Relaxed crystal structures

Ta48Ge16N (P1), no spin, relaxed in r2SCAN:
{"group": "P1", "cell": {"a": 10.408, "b": 10.331, "c": 10.331, "alpha": 90.01, "beta": 89.25, "gamma": 89.91}, "sites": [["Ta", "1a", 0.0152, 0.1441, 0.1202], ["Ta", "1a", 0.0129, 0.1433, 0.6177], ["Ta", "1a", 0.9865, 0.8561, 0.1109], ["Ta", "1a", 0.9935, 0.852, 0.605], ["Ta", "1a", 0.1365, 0.983, 0.3817], ["Ta", "1a", 0.1422, 0.9862, 0.8837], ["Ta", "1a", 0.8516, 0.0219, 0.3753], ["Ta", "1a", 0.8533, 0.0167, 0.8773], ["Ta", "1a", 0.5144, 0.6447, 0.3689], ["Ta", "1a", 0.5127, 0.6456, 0.868], ["Ta", "1a", 0.4859, 0.3547, 0.3663], ["Ta", "1a", 0.486, 0.3572, 0.8679], ["Ta", "1a", 0.6406, 0.4877, 0.132], ["Ta", "1a", 0.6419, 0.4844, 0.632], ["Ta", "1a", 0.3514, 0.5188, 0.1233], ["Ta", "1a", 0.3522, 0.5209, 0.6237], ["Ta", "1a", 0.0826, 0.6003, 0.0066], ["Ta", "1a", 0.085, 0.6018, 0.5077], ["Ta", "1a", 0.9141, 0.4023, 0.0083], ["Ta", "1a", 0.9128, 0.3998, 0.5093], ["Ta", "1a", 0.5973, 0.9188, 0.4884], ["Ta", "1a", 0.5945, 0.9184, 0.9871], ["Ta", "1a", 0.4, 0.0859, 0.4873], ["Ta", "1a", 0.3986, 0.0862, 0.989], ["Ta", "1a", 0.5823, 0.1008, 0.2572], ["Ta", "1a", 0.5834, 0.1018, 0.7574], ["Ta", "1a", 0.4141, 0.9031, 0.2591], ["Ta", "1a", 0.4174, 0.9036, 0.7587], ["Ta", "1a", 0.0944, 0.4191, 0.2376], ["Ta", "1a", 0.0954, 0.4166, 0.7378], ["Ta", "1a", 0.8956, 0.5826, 0.2372], ["Ta", "1a", 0.9003, 0.5842, 0.7363], ["Ta", "1a", 0.1795, 0.7192, 0.2518], ["Ta", "1a", 0.1934, 0.7195, 0.749], ["Ta", "1a", 0.8087, 0.2868, 0.243], ["Ta", "1a", 0.8096, 0.2861, 0.7454], ["Ta", "1a", 0.7045, 0.8142, 0.2494], ["Ta", "1a", 0.7144, 0.8116, 0.7534], ["Ta", "1a", 0.2824, 0.1938, 0.2547], ["Ta", "1a", 0.2837, 0.1947, 0.7567], ["Ta", "1a", 0.6881, 0.2168, 0.4953], ["Ta", "1a", 0.6878, 0.2166, 0.9934], ["Ta", "1a", 0.3197, 0.7949, 0.4995], ["Ta", "1a", 0.3073, 0.7845, 0.9966], ["Ta", "1a", 0.2114, 0.312, 0.0041], ["Ta", "1a", 0.2119, 0.3108, 0.505], ["Ta", "1a", 0.7826, 0.6932, 0.0018], ["Ta", "1a", 0.782, 0.6889, 0.5043], ["Ge", "1a", 0.0253, 0.2126, 0.3665], ["Ge", "1a", 0.0253, 0.2098, 0.8668], ["Ge", "1a", 0.9429, 0.7955, 0.3508], ["Ge", "1a", 0.9702, 0.793, 0.8591], ["Ge", "1a", 0.2086, 0.9742, 0.1343], ["Ge", "1a", 0.2112, 0.9821, 0.6371], ["Ge", "1a", 0.7889, 0.0264, 0.1273], ["Ge", "1a", 0.791, 0.0244, 0.6286], ["Ge", "1a", 0.5227, 0.7103, 0.1153], ["Ge", "1a", 0.5294, 0.7096, 0.6177], ["Ge", "1a", 0.4695, 0.2936, 0.1153], ["Ge", "1a", 0.4689, 0.2939, 0.6154], ["Ge", "1a", 0.7069, 0.473, 0.3829], ["Ge", "1a", 0.7084, 0.4757, 0.8824], ["Ge", "1a", 0.2904, 0.5218, 0.3745], ["Ge", "1a", 0.2895, 0.5244, 0.8765], ["N", "1a", 0.1293, 0.791, 0.4445]]}
